Relaxed surfaces of GeTe2 (P-3m1)

Miller indices refer to the conventional cell with roughly a = 4.0 Å, c = 5.8 Å. A slab's termination, or an adsorbate's site, needn't be the most stable one. Unless it was free, the lattice is the bulk crystal's, which may come from another functional.

A (01-12) slab (8 Ge and 16 Te atoms), relaxed in r2SCAN+rVV10 with the first 10 atoms held:
24
Lattice="4.1541 0 0 0 9.0275 0 0 0 30.6076" pbc="T T F"
Ge 0 5.735 12.045
Te 2.077 3.799 12.614
Te 0 1.511 13.648
Ge 2.077 8.602 14.217
Te 0 6.666 14.787
Te 2.077 4.378 15.821
Ge 0 2.442 16.39
Te 2.077 0.506 16.959
Te 0 7.245 17.994
Ge 2.077 5.309 18.563
Te 2.077 1.479 6.837
Ge 0 0.03 7.788
Te 2.077 6.722 8.122
Te 0 4.843 8.932
Ge 2.077 2.898 9.972
Te 0 1.057 10.327
Te 2.077 7.665 11.52
Te 0 3.38 19.088
Te 2.077 0.959 20.28
Ge 0 8.146 20.636
Te 2.077 6.201 21.676
Te 0 4.322 22.486
Ge 2.077 1.987 22.82
Te 0 0.538 23.771
